Relaxed structures from a DFT study of interstitial O at the basal ⟨a⟩ edge dislocation in Co (P63/mmc)

They can include metastable forms and reference structures, such as a clean host or a free molecule. Learned potentials proposed many of the starting structures, and made any amorphous part.

The defect in the dipole's cell (Co744O, net moment 1234.4 μB), relaxed in RPBE with the first 498 atoms held:
745
Lattice="39.1538 0 0 0.0682 24.4975 2.1788 0 0 8.7151" pbc="T T T"
Co 9.427 5.296 0.511
Co 12.111 5.293 0.528
Co 4.012 5.225 0.642
Co 6.728 5.303 0.561
Co 14.832 5.261 0.603
Co 38.115 0.956 0.746
Co 1.569 1.085 0.725
Co 17.309 1.12 0.718
Co 4.181 1.202 0.7
Co 14.694 1.227 0.691
Co 6.795 1.272 0.68
Co 9.428 1.291 0.673
Co 12.07 1.279 0.676
Co 25.227 4.828 0.71
Co 27.77 4.785 0.712
Co 30.311 4.782 0.713
Co 32.853 4.818 0.712
Co 22.678 4.904 0.705
Co 35.397 4.888 0.71
Co 20.113 5.01 0.694
Co 37.952 4.985 0.704
Co 1.378 5.101 0.686
Co 17.511 5.135 0.667
Co 35.516 0.841 0.763
Co 5.88 9.446 0.857
Co 10.704 9.447 0.927
Co 8.297 9.457 0.914
Co 13.114 9.45 0.887
Co 8.098 3.301 1.234
Co 10.758 3.294 1.22
Co 2.815 3.167 1.345
Co 16.056 3.208 1.316
Co 5.452 3.277 1.287
Co 13.414 3.287 1.257
Co 34.178 2.823 1.438
Co 36.756 2.914 1.421
Co 0.197 3.033 1.391
Co 18.688 3.068 1.37
Co 26.546 6.84 1.409
Co 29.05 6.818 1.407
Co 31.555 6.834 1.409
Co 24.046 6.899 1.417
Co 34.058 6.886 1.416
Co 21.556 6.989 1.432
Co 36.555 6.968 1.428
Co 39.034 7.077 1.449
Co 33.972 10.98 1.388
Co 36.426 11.074 1.426
Co 36.335 15.195 1.408
Co 19.091 7.109 1.463
Co 2.326 7.209 1.496
Co 16.668 7.256 1.538
Co 19.27 11.233 1.478
Co 38.873 11.199 1.466
Co 2.159 11.333 1.507
Co 16.831 11.371 1.524
Co 38.774 15.333 1.453
Co 2.073 15.455 1.482
Co 4.541 15.55 1.504
Co 7.018 15.61 1.521
Co 9.498 15.634 1.53
Co 11.977 15.621 1.527
Co 14.454 15.571 1.511
Co 4.726 7.351 1.606
Co 4.603 11.448 1.552
Co 7.053 11.51 1.598
Co 9.497 11.519 1.625
Co 11.937 11.513 1.614
Co 14.385 11.471 1.573
Co 7.105 7.394 1.748
Co 14.284 7.38 1.679
Co 9.499 7.357 1.81
Co 11.901 7.366 1.789
Co 8.084 5.301 2.708
Co 10.768 5.293 2.689
Co 13.466 5.29 2.739
Co 2.685 5.163 2.847
Co 16.184 5.202 2.819
Co 5.364 5.279 2.782
Co 24.104 8.946 2.848
Co 29.059 8.865 2.824
Co 31.539 8.88 2.83
Co 34.017 8.931 2.846
Co 36.408 13.135 2.837
Co 36.815 0.895 2.934
Co 0.264 1.021 2.915
Co 2.875 1.147 2.892
Co 18.617 1.054 2.909
Co 5.487 1.244 2.867
Co 16.001 1.18 2.883
Co 8.109 1.286 2.854
Co 10.75 1.288 2.852
Co 13.384 1.26 2.861
Co 26.499 4.802 2.89
Co 29.041 4.779 2.891
Co 31.582 4.795 2.891
Co 34.124 4.849 2.89
Co 23.953 4.862 2.887
Co 36.673 4.933 2.886
Co 0.084 5.042 2.875
Co 21.398 4.954 2.88
Co 18.818 5.07 2.862
Co 21.639 9.041 2.872
Co 36.488 9.019 2.867
Co 38.945 9.135 2.894
Co 19.189 9.169 2.905
Co 2.234 9.27 2.934
Co 38.848 13.268 2.879
Co 2.138 13.397 2.919
Co 16.854 13.429 2.932
Co 38.682 17.392 2.898
Co 2 17.507 2.923
Co 4.494 17.596 2.936
Co 14.507 17.618 2.94
Co 6.996 17.656 2.944
Co 9.501 17.681 2.947
Co 12.005 17.668 2.946
Co 1.774 21.559 2.94
Co 4.356 21.657 2.92
Co 6.929 21.723 2.91
Co 12.077 21.736 2.91
Co 14.652 21.68 2.919
Co 9.502 21.751 2.907
Co 34.22 0.796 2.95
Co 16.754 9.315 2.956
Co 4.665 9.403 2.997
Co 14.325 9.43 3.032
Co 4.591 13.5 2.958
Co 14.402 13.522 2.971
Co 7.047 13.562 2.987
Co 9.499 13.581 2.998
Co 11.949 13.57 2.994
Co 38.328 21.434 2.974
Co 9.501 9.449 3.107
Co 7.091 9.462 3.068
Co 11.908 9.45 3.091
Co 6.774 3.299 3.437
Co 9.428 3.297 3.399
Co 12.088 3.293 3.412
Co 1.503 3.099 3.549
Co 17.375 3.14 3.523
Co 4.133 3.23 3.496
Co 14.736 3.26 3.465
Co 32.892 2.789 3.622
Co 35.466 2.864 3.609
Co 19.995 3.001 3.57
Co 38.051 2.971 3.586
Co 27.798 6.824 3.586
Co 30.302 6.821 3.586
Co 22.799 6.94 3.602
Co 25.295 6.865 3.591
Co 32.807 6.855 3.591
Co 35.308 6.923 3.6
Co 20.319 7.046 3.622
Co 37.798 7.02 3.615
Co 1.109 7.141 3.646
Co 32.744 10.949 3.552
Co 35.2 11.022 3.585
Co 37.65 11.134 3.625
Co 37.553 15.265 3.612
Co 0.845 15.397 3.647
Co 3.142 19.59 3.646
Co 15.861 19.616 3.647
Co 5.689 19.667 3.643
Co 8.231 19.712 3.642
Co 10.772 19.718 3.642
Co 13.314 19.685 3.644
Co 36.955 23.383 3.635
Co 0.411 23.512 3.613
Co 3.012 23.633 3.595
Co 5.606 23.722 3.579
Co 13.402 23.739 3.573
Co 15.998 23.662 3.589
Co 8.2 23.768 3.565
Co 10.802 23.773 3.561
Co 17.873 7.18 3.671
Co 3.531 7.281 3.721
Co 0.939 11.266 3.665
Co 18.051 11.304 3.68
Co 3.38 11.396 3.708
Co 15.61 11.429 3.727
Co 3.305 15.506 3.672
Co 15.69 15.533 3.68
Co 5.779 15.585 3.692
Co 8.258 15.627 3.706
Co 10.738 15.632 3.709
Co 13.216 15.601 3.699
Co 37.147 19.369 3.677
Co 0.583 19.487 3.654
Co 15.473 7.331 3.782
Co 5.828 11.487 3.755
Co 8.277 11.519 3.794
Co 10.717 11.517 3.803
Co 13.16 11.499 3.775
Co 5.916 7.396 3.861
Co 13.095 7.382 3.925
Co 8.299 7.373 3.97
Co 10.701 7.354 3.988
Co 6.728 5.302 4.919
Co 9.427 5.296 4.868
Co 12.111 5.294 4.886
Co 14.694 1.227 5.049
Co 6.795 1.272 5.037
Co 9.428 1.291 5.031
Co 12.07 1.279 5.034
Co 1.378 5.101 5.043
Co 17.511 5.135 5.024
Co 4.011 5.226 4.999
Co 14.831 5.261 4.96
Co 30.299 8.868 5.004
Co 32.779 8.901 5.016
Co 22.87 8.989 5.038
Co 35.254 8.971 5.035
Co 35.186 13.076 4.993
Co 37.628 13.2 5.037
Co 35.516 0.841 5.121
Co 38.115 0.956 5.104
Co 1.569 1.085 5.083
Co 17.309 1.12 5.075
Co 4.181 1.202 5.058
Co 25.227 4.828 5.067
Co 27.77 4.785 5.07
Co 30.311 4.782 5.07
Co 32.853 4.818 5.07
Co 22.678 4.904 5.063
Co 35.397 4.888 5.068
Co 20.113 5.01 5.052
Co 37.952 4.985 5.061
Co 20.412 9.102 5.065
Co 37.719 9.074 5.058
Co 1.014 9.201 5.09
Co 17.97 9.241 5.106
Co 3.45 9.34 5.14
Co 0.915 13.334 5.078
Co 3.363 13.453 5.117
Co 15.628 13.481 5.131
Co 37.459 17.326 5.054
Co 0.76 17.452 5.092
Co 3.245 17.555 5.109
Co 5.744 17.63 5.119
Co 13.257 17.647 5.123
Co 15.755 17.58 5.113
Co 8.248 17.673 5.125
Co 10.753 17.679 5.126
Co 0.477 21.499 5.134
Co 3.067 21.612 5.108
Co 15.941 21.639 5.106
Co 5.642 21.695 5.093
Co 8.215 21.742 5.087
Co 10.789 21.749 5.087
Co 13.364 21.713 5.092
Co 5.88 9.446 5.214
Co 15.539 9.382 5.171
Co 13.114 9.45 5.245
Co 5.819 13.536 5.153
Co 8.274 13.576 5.174
Co 10.724 13.579 5.176
Co 13.175 13.552 5.164
Co 37.018 21.367 5.176
Co 10.704 9.447 5.285
Co 8.297 9.457 5.272
Co 5.452 3.278 5.645
Co 8.099 3.301 5.591
Co 10.759 3.294 5.577
Co 13.414 3.287 5.615
Co 0.197 3.033 5.748
Co 18.688 3.068 5.727
Co 2.815 3.167 5.703
Co 16.056 3.208 5.674
Co 33.972 10.98 5.746
Co 6.902 23.75 5.75
Co 9.5 23.775 5.739
Co 12.103 23.761 5.744
Co 34.178 2.823 5.795
Co 36.756 2.914 5.778
Co 26.546 6.84 5.767
Co 29.05 6.818 5.765
Co 31.555 6.834 5.767
Co 24.046 6.899 5.774
Co 34.058 6.886 5.774
Co 21.556 6.989 5.789
Co 36.555 6.968 5.786
Co 19.091 7.109 5.82
Co 39.034 7.077 5.806
Co 36.426 11.074 5.784
Co 19.27 11.233 5.835
Co 38.873 11.199 5.823
Co 36.335 15.195 5.766
Co 38.774 15.333 5.81
Co 2.073 15.455 5.839
Co 38.447 19.429 5.842
Co 1.865 19.542 5.828
Co 4.416 19.633 5.823
Co 6.96 19.694 5.821
Co 9.501 19.72 5.82
Co 12.043 19.706 5.822
Co 14.587 19.655 5.824
Co 35.649 23.324 5.827
Co 38.261 23.447 5.803
Co 1.712 23.575 5.783
Co 17.298 23.608 5.777
Co 4.309 23.683 5.766
Co 14.7 23.706 5.76
Co 2.326 7.209 5.854
Co 16.668 7.256 5.895
Co 2.159 11.333 5.865
Co 4.603 11.448 5.91
Co 16.831 11.371 5.882
Co 14.385 11.471 5.93
Co 4.541 15.55 5.861
Co 7.018 15.61 5.879
Co 9.498 15.634 5.888
Co 11.977 15.621 5.884
Co 14.454 15.571 5.869
Co 4.726 7.352 5.964
Co 14.284 7.38 6.036
Co 7.053 11.51 5.956
Co 9.497 11.519 5.982
Co 11.937 11.513 5.972
Co 7.105 7.393 6.106
Co 11.901 7.366 6.147
Co 9.498 7.357 6.167
Co 10.768 5.293 7.047
Co 5.364 5.28 7.14
Co 8.084 5.301 7.065
Co 13.467 5.29 7.097
Co 2.875 1.147 7.249
Co 5.487 1.244 7.225
Co 16.001 1.18 7.24
Co 8.109 1.286 7.211
Co 10.75 1.288 7.21
Co 13.385 1.26 7.218
Co 26.499 4.802 7.247
Co 29.041 4.779 7.249
Co 31.582 4.795 7.249
Co 34.124 4.849 7.248
Co 23.953 4.862 7.244
Co 36.673 4.933 7.244
Co 0.084 5.042 7.233
Co 21.398 4.954 7.237
Co 18.818 5.07 7.22
Co 2.685 5.163 7.205
Co 16.184 5.202 7.176
Co 24.104 8.946 7.205
Co 29.059 8.865 7.181
Co 31.539 8.88 7.188
Co 34.017 8.931 7.204
Co 21.639 9.041 7.229
Co 36.488 9.019 7.225
Co 36.408 13.135 7.194
Co 38.848 13.268 7.237
Co 34.22 0.796 7.308
Co 36.815 0.895 7.292
Co 0.264 1.021 7.273
Co 18.617 1.054 7.266
Co 38.945 9.135 7.252
Co 19.189 9.169 7.262
Co 2.234 9.27 7.291
Co 16.754 9.314 7.314
Co 2.138 13.397 7.276
Co 16.854 13.429 7.289
Co 4.591 13.5 7.315
Co 14.402 13.522 7.328
Co 7.047 13.562 7.345
Co 38.682 17.392 7.256
Co 2 17.507 7.28
Co 4.494 17.596 7.293
Co 14.507 17.618 7.297
Co 6.996 17.656 7.302
Co 9.501 17.681 7.305
Co 12.005 17.668 7.304
Co 38.328 21.434 7.332
Co 1.774 21.558 7.298
Co 4.356 21.658 7.278
Co 6.929 21.723 7.268
Co 12.077 21.736 7.267
Co 14.652 21.68 7.276
Co 9.502 21.751 7.265
Co 4.665 9.403 7.354
Co 14.325 9.43 7.389
Co 7.091 9.461 7.426
Co 11.908 9.45 7.449
Co 9.499 13.581 7.356
Co 11.949 13.57 7.351
Co 9.501 9.449 7.464
Co 6.773 3.299 7.794
Co 9.428 3.296 7.756
Co 12.088 3.293 7.769
Co 14.736 3.26 7.823
Co 19.995 3.001 7.927
Co 38.051 2.971 7.944
Co 1.503 3.099 7.906
Co 17.375 3.14 7.881
Co 4.133 3.23 7.853
Co 27.798 6.824 7.944
Co 30.302 6.821 7.944
Co 25.295 6.865 7.948
Co 32.807 6.855 7.948
Co 32.744 10.949 7.909
Co 35.2 11.022 7.943
Co 5.605 23.722 7.937
Co 13.402 23.739 7.93
Co 15.998 23.662 7.947
Co 8.2 23.768 7.922
Co 10.802 23.773 7.919
Co 32.892 2.789 7.979
Co 35.466 2.864 7.967
Co 22.799 6.94 7.959
Co 35.308 6.923 7.958
Co 20.319 7.046 7.98
Co 37.798 7.02 7.973
Co 1.109 7.141 8.003
Co 17.873 7.18 8.028
Co 37.65 11.134 7.982
Co 0.939 11.266 8.022
Co 18.051 11.304 8.037
Co 37.553 15.265 7.969
Co 0.845 15.397 8.005
Co 3.305 15.506 8.03
Co 15.69 15.532 8.037
Co 5.779 15.585 8.049
Co 37.147 19.368 8.035
Co 0.583 19.487 8.012
Co 3.142 19.59 8.003
Co 15.861 19.616 8.005
Co 5.689 19.667 8
Co 8.231 19.712 7.999
Co 10.772 19.718 8
Co 13.314 19.685 8.001
Co 36.955 23.383 7.993
Co 0.411 23.512 7.971
Co 3.012 23.633 7.953
Co 3.531 7.281 8.078
Co 15.473 7.33 8.139
Co 3.38 11.396 8.066
Co 15.61 11.429 8.085
Co 5.828 11.487 8.112
Co 13.16 11.5 8.132
Co 8.258 15.627 8.063
Co 10.738 15.632 8.067
Co 13.216 15.601 8.056
Co 5.916 7.397 8.218
Co 8.276 11.519 8.152
Co 10.717 11.517 8.16
Co 8.298 7.372 8.327
Co 10.701 7.354 8.346
Co 13.095 7.382 8.282
Co 35.186 13.076 9.35
Co 30.299 8.868 9.361
Co 32.779 8.901 9.373
Co 22.87 8.989 9.395
Co 35.254 8.971 9.392
Co 20.412 9.102 9.423
Co 37.719 9.074 9.416
Co 1.014 9.201 9.448
Co 37.628 13.2 9.395
Co 0.915 13.334 9.435
Co 37.459 17.326 9.411
Co 0.76 17.452 9.449
Co 5.642 21.695 9.45
Co 8.215 21.742 9.444
Co 10.789 21.749 9.444
Co 13.364 21.713 9.449
Co 17.97 9.241 9.464
Co 3.45 9.34 9.498
Co 15.539 9.382 9.529
Co 3.363 13.453 9.475
Co 5.819 13.536 9.511
Co 15.628 13.481 9.489
Co 8.274 13.576 9.531
Co 10.724 13.579 9.534
Co 13.175 13.551 9.521
Co 3.245 17.555 9.466
Co 5.744 17.63 9.477
Co 13.257 17.647 9.48
Co 15.755 17.58 9.471
Co 8.248 17.673 9.482
Co 10.753 17.679 9.484
Co 37.018 21.367 9.533
Co 0.477 21.499 9.492
Co 3.066 21.612 9.465
Co 15.941 21.639 9.463
Co 1.712 23.575 10.14
Co 17.298 23.608 10.134
Co 4.309 23.683 10.124
Co 6.902 23.75 10.108
Co 14.7 23.706 10.117
Co 9.5 23.776 10.097
Co 12.103 23.761 10.102
Co 38.447 19.429 10.2
Co 1.865 19.542 10.185
Co 4.416 19.632 10.18
Co 6.96 19.694 10.178
Co 9.501 19.72 10.178
Co 12.043 19.706 10.179
Co 14.587 19.655 10.181
Co 35.649 23.324 10.184
Co 38.261 23.447 10.16
Co 19.922 0.992 0.74
Co 27.724 0.721 0.79
Co 30.331 0.731 0.793
Co 25.127 0.766 0.774
Co 32.925 0.765 0.779
Co 22.53 0.868 0.76
Co 24.243 15.069 1.348
Co 29.029 2.746 1.446
Co 23.884 2.836 1.429
Co 26.456 2.767 1.443
Co 31.606 2.768 1.445
Co 21.295 2.941 1.406
Co 26.614 10.929 1.368
Co 29.066 10.909 1.36
Co 31.517 10.926 1.365
Co 24.16 10.993 1.395
Co 21.71 11.099 1.436
Co 33.908 15.072 1.35
Co 21.818 15.23 1.416
Co 19.378 15.365 1.459
Co 16.923 15.482 1.488
O 26.313 18.809 2.209
Co 26.711 17.002 2.643
Co 29.119 17.111 2.572
Co 31.493 17.096 2.613
Co 29.075 12.963 2.736
Co 24.278 17.077 2.737
Co 33.863 17.12 2.731
Co 26.579 8.883 2.832
Co 24.177 13.036 2.799
Co 26.631 12.97 2.759
Co 31.516 12.976 2.755
Co 33.965 13.028 2.794
Co 21.735 13.162 2.842
Co 21.9 17.293 2.845
Co 36.25 17.254 2.843
Co 23.829 0.812 2.943
Co 21.225 0.927 2.927
Co 19.297 13.301 2.887
Co 19.465 17.423 2.897
Co 16.996 17.532 2.924
Co 17.224 21.591 2.931
Co 26.426 0.738 2.961
Co 29.028 0.723 2.972
Co 31.63 0.741 2.964
Co 22.427 21.33 2.995
Co 35.711 21.304 3.017
Co 19.811 21.472 2.951
Co 25.066 21.217 3.077
Co 27.788 21.227 3.135
Co 30.442 21.195 3.113
Co 33.082 21.209 3.068
Co 27.841 10.914 3.542
Co 30.292 10.913 3.541
Co 25.462 15.027 3.497
Co 27.884 15.005 3.458
Co 30.286 15.027 3.453
Co 32.698 15.033 3.497
Co 25.17 2.798 3.616
Co 27.743 2.752 3.625
Co 30.318 2.752 3.624
Co 22.591 2.885 3.597
Co 22.932 11.04 3.595
Co 25.386 10.955 3.56
Co 20.489 11.165 3.635
Co 23.027 15.147 3.571
Co 35.123 15.128 3.562
Co 20.597 15.298 3.617
Co 18.4 19.518 3.649
Co 23.821 23.279 3.648
Co 21.202 23.417 3.622
Co 18.595 23.549 3.605
Co 18.152 15.427 3.653
Co 34.517 19.247 3.73
Co 23.575 19.253 3.706
Co 20.967 19.401 3.661
Co 26.445 23.204 3.67
Co 29.107 23.207 3.68
Co 31.74 23.22 3.678
Co 34.349 23.278 3.66
Co 31.822 19.186 3.819
Co 29.184 19.19 3.883
Co 26.491 19.193 4.038
Co 25.48 17.074 4.845
Co 27.904 17.109 4.77
Co 30.298 17.111 4.758
Co 32.677 17.087 4.842
Co 27.852 12.963 4.927
Co 30.292 12.967 4.922
Co 25.341 8.908 5.019
Co 27.819 8.866 5.006
Co 25.403 12.998 4.961
Co 32.739 12.994 4.953
Co 22.956 13.093 5.002
Co 20.517 13.232 5.044
Co 23.109 17.209 4.984
Co 35.05 17.184 4.974
Co 27.725 0.725 5.149
Co 30.332 0.729 5.148
Co 25.128 0.773 5.132
Co 32.928 0.766 5.135
Co 22.525 0.87 5.112
Co 19.919 0.994 5.095
Co 18.077 13.367 5.088
Co 20.69 17.356 5.055
Co 18.235 17.48 5.091
Co 21.114 21.407 5.146
Co 18.516 21.534 5.117
Co 34.397 21.246 5.22
Co 23.755 21.256 5.221
Co 26.428 21.217 5.325
Co 29.108 21.199 5.317
Co 31.764 21.196 5.272
Co 26.672 15.026 5.646
Co 29.083 15.031 5.626
Co 26.614 10.927 5.726
Co 29.067 10.91 5.719
Co 31.518 10.926 5.724
Co 31.489 15.025 5.65
Co 24.243 15.084 5.714
Co 33.91 15.07 5.709
Co 29.031 2.747 5.804
Co 23.882 2.837 5.787
Co 26.457 2.77 5.801
Co 31.606 2.768 5.802
Co 21.295 2.942 5.764
Co 24.159 10.992 5.754
Co 21.709 11.099 5.794
Co 21.814 15.223 5.775
Co 19.376 15.364 5.816
Co 16.923 15.482 5.846
Co 22.259 19.335 5.834
Co 19.679 19.461 5.828
Co 17.127 19.57 5.826
Co 25.127 23.25 5.839
Co 33.045 23.243 5.849
Co 22.51 23.354 5.807
Co 19.898 23.485 5.791
Co 24.982 19.216 5.942
Co 33.171 19.203 5.949
Co 35.845 19.306 5.877
Co 27.779 23.21 5.853
Co 30.424 23.212 5.856
Co 30.485 19.19 6.019
Co 27.82 19.194 6.072
Co 26.696 17.113 6.949
Co 29.096 17.133 6.923
Co 31.485 17.1 6.965
Co 26.63 12.975 7.116
Co 29.073 12.969 7.097
Co 31.514 12.978 7.114
Co 33.859 17.12 7.089
Co 24.31 17.15 7.095
Co 26.58 8.881 7.19
Co 24.177 13.042 7.159
Co 33.963 13.028 7.152
Co 21.736 13.164 7.201
Co 19.298 13.3 7.245
Co 21.908 17.289 7.203
Co 36.248 17.254 7.201
Co 26.424 0.736 7.319
Co 29.029 0.721 7.329
Co 31.633 0.747 7.32
Co 23.826 0.813 7.301
Co 21.222 0.933 7.283
Co 19.469 17.422 7.255
Co 16.996 17.532 7.281
Co 22.408 21.349 7.344
Co 19.806 21.476 7.306
Co 17.224 21.591 7.287
Co 25.067 21.216 7.445
Co 33.086 21.213 7.424
Co 35.712 21.304 7.374
Co 27.776 21.2 7.504
Co 30.452 21.203 7.469
Co 25.462 15.042 7.846
Co 27.875 15.035 7.803
Co 30.282 15.038 7.813
Co 27.84 10.914 7.898
Co 30.291 10.915 7.898
Co 25.387 10.954 7.915
Co 32.696 15.037 7.855
Co 35.123 15.127 7.919
Co 23.032 15.157 7.925
Co 25.171 2.796 7.974
Co 27.743 2.75 7.982
Co 30.318 2.752 7.983
Co 22.591 2.885 7.956
Co 22.934 11.041 7.951
Co 20.489 11.165 7.993
Co 20.599 15.296 7.976
Co 18.152 15.426 8.011
Co 23.539 19.282 8.005
Co 20.956 19.403 8.008
Co 18.399 19.518 8.004
Co 26.446 23.213 8.021
Co 29.104 23.211 8.028
Co 31.74 23.226 8.034
Co 23.812 23.305 7.994
Co 34.349 23.28 8.017
Co 21.198 23.425 7.979
Co 18.594 23.551 7.962
Co 26.357 19.203 8.118
Co 34.518 19.248 8.086
Co 29.162 19.206 8.198
Co 31.827 19.192 8.159
Co 27.892 17.109 9.086
Co 30.289 17.133 9.116
Co 25.498 17.043 9.186
Co 32.669 17.094 9.198
Co 25.402 12.997 9.312
Co 27.855 12.966 9.277
Co 30.294 12.97 9.279
Co 32.739 12.996 9.31
Co 23.113 17.225 9.333
Co 35.048 17.184 9.331
Co 25.341 8.908 9.376
Co 27.819 8.866 9.363
Co 22.951 13.092 9.356
Co 20.516 13.234 9.403
Co 18.077 13.367 9.446
Co 20.691 17.359 9.411
Co 18.234 17.48 9.447
Co 23.7 21.321 9.546
Co 21.1 21.417 9.501
Co 18.512 21.535 9.474
Co 26.423 21.215 9.627
Co 29.149 21.235 9.648
Co 31.779 21.209 9.625
Co 34.4 21.248 9.577
Co 26.673 15.013 10.003
Co 29.078 15.034 9.982
Co 31.486 15.03 10.005
Co 24.669 19.239 10.132
Co 22.212 19.343 10.2
Co 35.846 19.306 10.235
Co 19.667 19.462 10.187
Co 17.125 19.57 10.184
Co 25.122 23.238 10.192
Co 27.777 23.201 10.207
Co 30.434 23.225 10.22
Co 33.049 23.248 10.209
Co 22.497 23.368 10.175
Co 19.893 23.488 10.151
Co 28.046 19.235 10.339
Co 33.181 19.206 10.304
Co 30.548 19.2 10.369
